Relaxed structures: I4/mcm W2B(001) on Pm-3m LaMg(100)

1 cell of W2B(001) on 2 of LaMg(100), with [100] along [011]; the film is strained by +1.1% and +1.1% in the plane and −0.6% along its normal. The learned potential PET-MAD placed the film on the substrate, for up to three pairs of terminations. DFT then relaxed up to 6 Å on each side of the interface, with the rest of the substrate held and the rest of the film rigid, and the same atoms of each slab alone.

The interface (10 B, 6 La, 6 Mg and 20 W atoms), relaxed in r2SCAN+rVV10:
42
Lattice="3.9634 3.9634 0 -3.9634 3.9634 0 0 0 34.56" pbc="T T F"
La -0.004 3.962 6.71
La 3.96 3.962 6.71
Mg 1.98 1.981 8.554
Mg 1.98 5.944 8.554
La -0.005 3.964 10.522
La 3.959 3.964 10.522
Mg -1.979 1.979 12.518
Mg 1.973 1.987 12.52
La -0.007 3.972 14.495
La 0.003 7.922 14.495
Mg -1.973 1.979 15.802
Mg 1.972 1.991 16.019
W -0.105 1.368 17.834
W -1.368 3.866 17.828
W 1.359 4.075 17.831
W 0.107 6.567 17.825
B 1.981 1.991 18.679
B -1.982 1.989 19.166
W 0.072 2.612 20.135
W 2.602 3.898 20.134
W -2.604 4.045 20.134
W -0.075 5.333 20.133
B -1.983 1.989 21.15
B 1.98 1.989 21.484
W -0.049 1.352 22.496
W -1.346 3.924 22.496
W 1.344 4.019 22.496
W 0.046 6.59 22.496
B 1.98 1.99 23.534
B -1.982 1.99 23.767
W 0.025 2.618 24.858
W 2.608 3.947 24.861
W -2.61 3.997 24.859
W -0.025 5.326 24.859
B -1.983 1.988 25.94
B 1.983 1.989 26.026
W 0 1.373 27.194
W -1.364 3.972 27.194
W 1.366 3.975 27.195
W 0.003 6.568 27.196
B -1.981 1.992 27.878
B 1.98 1.99 27.9

The strained slab of I4/mcm W2B(001) alone (10 B and 20 W atoms), relaxed in r2SCAN+rVV10:
30
Lattice="3.9634 3.9634 0 -3.9634 3.9634 0 0 0 24" pbc="T T F"
W -0.123 1.381 6.986
W -1.366 3.849 6.985
W 1.374 4.103 6.985
W 0.131 6.569 6.985
B 1.985 1.994 7.762
B -1.978 1.994 8.268
W 0.069 2.605 9.255
W 2.597 3.91 9.255
W -2.589 4.04 9.255
W -0.061 5.346 9.255
B -1.978 1.993 10.309
B 1.986 1.994 10.594
W -0.044 1.355 11.627
W -1.339 3.927 11.627
W 1.347 4.024 11.627
W 0.052 6.596 11.627
B 1.985 1.994 12.658
B -1.977 1.995 12.891
W 0.03 2.622 13.982
W -2.605 4.001 13.983
W 2.613 3.951 13.985
W -0.02 5.331 13.983
B -1.978 1.992 15.064
B 1.988 1.993 15.15
W 0.005 1.377 16.317
W -1.359 3.976 16.318
W 1.371 3.979 16.319
W 0.008 6.572 16.32
B -1.976 1.996 17.002
B 1.985 1.994 17.024

The interface (10 B, 6 La, 6 Mg and 20 W atoms), relaxed in r2SCAN+rVV10:
42
Lattice="3.9634 3.9634 0 -3.9634 3.9634 0 0 0 35.84" pbc="T T F"
Mg -1.98 5.938 6.928
Mg 1.984 5.938 6.928
La 0 3.959 8.903
La 0 7.923 8.903
Mg -1.979 1.979 10.887
Mg -1.979 5.942 10.887
La -3.961 3.964 12.841
La 0.002 3.964 12.841
Mg -1.979 1.985 14.715
Mg 1.984 1.987 14.802
La 0.003 0.009 16.938
La 0.003 3.973 16.938
B 1.985 1.996 18.442
B -1.98 1.997 18.643
W 0.037 2.551 19.585
W 2.539 3.944 19.585
W -2.534 4.012 19.585
W -0.032 5.405 19.585
B -1.979 1.997 20.645
B 1.984 1.997 20.899
W -0.044 1.363 21.906
W -1.345 3.932 21.906
W 1.35 4.025 21.907
W 0.049 6.596 21.906
B 1.984 1.998 22.96
B -1.98 1.997 23.248
W 0.055 2.631 24.275
W 2.622 3.926 24.275
W -2.615 4.034 24.273
W -0.052 5.324 24.273
B -1.979 1.995 25.294
B 1.984 1.994 25.609
W -0.057 1.375 26.645
W -1.36 3.917 26.645
W 1.365 4.036 26.641
W 0.062 6.578 26.642
B 1.984 1.994 27.629
B -1.984 1.994 28.113
W 0.14 2.587 28.92
W 2.575 3.838 28.917
W -2.578 4.114 28.916
W -0.133 5.356 28.912

The strained slab of I4/mcm W2B(001) alone (10 B and 20 W atoms), relaxed in r2SCAN+rVV10:
30
Lattice="3.9634 3.9634 0 -3.9634 3.9634 0 0 0 24" pbc="T T F"
B -1.98 2.005 6.958
B 1.984 2.006 6.973
W 0.006 2.616 7.686
W -2.59 3.991 7.686
W 2.594 3.984 7.687
W -0.002 5.359 7.687
B -1.98 2.006 8.842
B 1.984 2.006 8.933
W -0.028 1.394 10.024
W -1.368 3.957 10.024
W 1.373 4.017 10.025
W 0.032 6.581 10.024
B 1.984 2.006 11.104
B -1.98 2.005 11.35
W 0.055 2.639 12.381
W 2.621 3.934 12.381
W -2.615 4.042 12.379
W -0.052 5.332 12.379
B -1.979 2.003 13.4
B 1.984 2.002 13.715
W 1.365 4.045 14.748
W 0.062 6.586 14.748
W -0.057 1.383 14.751
W -1.36 3.925 14.752
B 1.984 2.002 15.735
B -1.984 2.002 16.219
W 0.14 2.595 17.026
W 2.575 3.846 17.023
W -2.578 4.123 17.022
W -0.133 5.365 17.018

The interface (10 B, 6 La, 6 Mg and 20 W atoms), relaxed in r2SCAN+rVV10:
42
Lattice="3.9634 3.9634 0 -3.9634 3.9634 0 0 0 35.84" pbc="T T F"
Mg -1.98 5.938 6.548
Mg 1.984 5.938 6.548
La 0 3.959 8.522
La 0 7.923 8.522
Mg -1.979 1.979 10.506
Mg -1.979 5.942 10.506
La -3.96 3.961 12.446
La 0.003 3.961 12.446
Mg -1.977 1.979 14.32
Mg -1.979 5.943 14.348
La -3.957 3.962 16.547
La 0.004 3.962 16.547
B 1.983 1.987 18.206
W -0.04 1.483 19.178
W -1.475 3.929 19.18
W 1.481 4.011 19.178
W 0.044 6.454 19.18
B 1.983 1.988 20.18
B -1.979 1.988 20.455
W 0.048 2.625 21.485
W 2.621 3.924 21.485
W -2.616 4.015 21.486
W -0.043 5.314 21.486
B -1.979 1.989 22.541
B 1.983 1.987 22.836
W -0.052 1.351 23.852
W -1.342 3.917 23.854
W 1.349 4.024 23.852
W 0.055 6.585 23.854
B 1.984 1.985 24.884
B -1.979 1.985 25.144
W 0.03 2.61 26.226
W 2.607 3.939 26.228
W -2.604 3.995 26.225
W -0.025 5.324 26.226
B -1.978 1.984 27.324
B 1.983 1.985 27.431
W -0.004 1.407 28.538
W -1.406 3.962 28.535
W 1.413 3.976 28.541
W 0.012 6.517 28.54
B 1.98 1.985 29.287

The strained slab of I4/mcm W2B(001) alone (10 B and 20 W atoms), relaxed in r2SCAN+rVV10:
30
Lattice="3.9634 3.9634 0 -3.9634 3.9634 0 0 0 24" pbc="T T F"
B 1.982 1.99 6.572
W -0.028 1.408 7.328
W -1.4 3.944 7.328
W 1.401 4.001 7.328
W 0.029 6.535 7.328
B 1.982 1.99 8.415
B -1.981 1.99 8.583
W 0.05 2.609 9.636
W 2.601 3.923 9.636
W -2.599 4.021 9.637
W -0.048 5.336 9.636
B -1.981 1.991 10.692
B 1.982 1.99 10.993
W -0.054 1.354 11.998
W -1.343 3.92 12.001
W 1.347 4.027 11.998
W 0.053 6.588 12
B 1.982 1.988 13.031
B -1.981 1.988 13.29
W 0.028 2.613 14.373
W 2.606 3.942 14.375
W -2.605 3.998 14.372
W -0.027 5.327 14.372
B -1.98 1.987 15.471
B 1.982 1.988 15.578
W -0.006 1.41 16.684
W -1.408 3.965 16.682
W 1.412 3.979 16.687
W 0.01 6.52 16.686
B 1.979 1.988 17.433
